Relaxed point defects in Cd3ZnTe4 (I-42m)

Each is one defect in a periodic cell, named by the atoms that it adds and removes. Nearby atoms may have rearranged, and its site needn't be the most stable one. Unless it was free, the lattice is the bulk crystal's, which may come from another functional.

One Te vacancy (Cd24Te31Zn8), relaxed in r2SCAN+rVV10:
63
Lattice="-12.8187 0 0 -12.8187 -12.8187 0 6.4094 6.4094 12.7909" pbc="T T T"
Cd -12.823 -6.427 0.038
Cd -6.409 -6.409 0.007
Zn -3.188 -3.188 0.02
Cd -6.427 -0.005 0.038
Cd -0.007 -0.007 0.042
Zn -15.901 -9.643 0.055
Zn -9.643 -3.083 0.055
Te -17.495 -8.092 1.51
Te -8.092 -4.676 1.51
Te -20.949 -11.135 1.56
Te -11.135 -8.131 1.56
Te -14.474 -4.704 1.568
Te -4.704 -1.655 1.568
Te -14.284 -11.047 1.694
Te -11.047 -1.465 1.694
Cd -19.223 -9.584 3.152
Cd -15.927 -6.478 3.225
Cd -9.584 -6.404 3.152
Cd -12.71 -3.179 3.161
Cd -6.478 -3.108 3.225
Cd -3.179 0.109 3.161
Cd -12.173 -9.968 3.55
Cd -9.968 0.646 3.55
Te -14.158 -8.113 4.768
Te -7.994 -7.994 4.842
Te -4.921 -4.921 4.813
Te -1.555 -1.555 4.821
Te -8.113 -1.34 4.768
Te -11.298 -4.922 4.851
Te -4.922 1.521 4.851
Cd 2.863 2.863 5.758
Cd -16.018 -9.597 6.295
Cd -9.597 -3.199 6.295
Zn -12.822 -6.499 6.383
Zn -6.453 -6.453 6.374
Cd -3.253 -3.253 6.383
Zn -6.499 -0.004 6.383
Zn -0.39 -0.39 6.786
Te -11.213 -8.104 7.737
Te -8.104 1.606 7.737
Te -17.699 -7.953 7.887
Te -14.316 -4.911 7.902
Te -7.953 -4.881 7.887
Te -4.911 -1.498 7.902
Te -11.256 -1.566 7.969
Te -1.566 1.563 7.969
Cd -9.638 -6.497 9.493
Cd -6.497 3.181 9.493
Cd -16.043 -6.397 9.572
Cd -6.397 -3.225 9.572
Cd -9.571 0.071 9.584
Cd 0.071 3.248 9.584
Cd -12.78 -3.284 9.652
Cd -3.284 0.039 9.652
Te -8.072 -1.671 11.233
Te -1.67 -1.67 11.227
Te -1.671 4.746 11.233
Te -11.059 -4.794 11.298
Te -4.728 -4.728 11.26
Te 1.694 1.694 11.28
Te -4.794 1.76 11.298
Te 4.736 4.736 11.251
Zn -3.18 -3.18 12.787
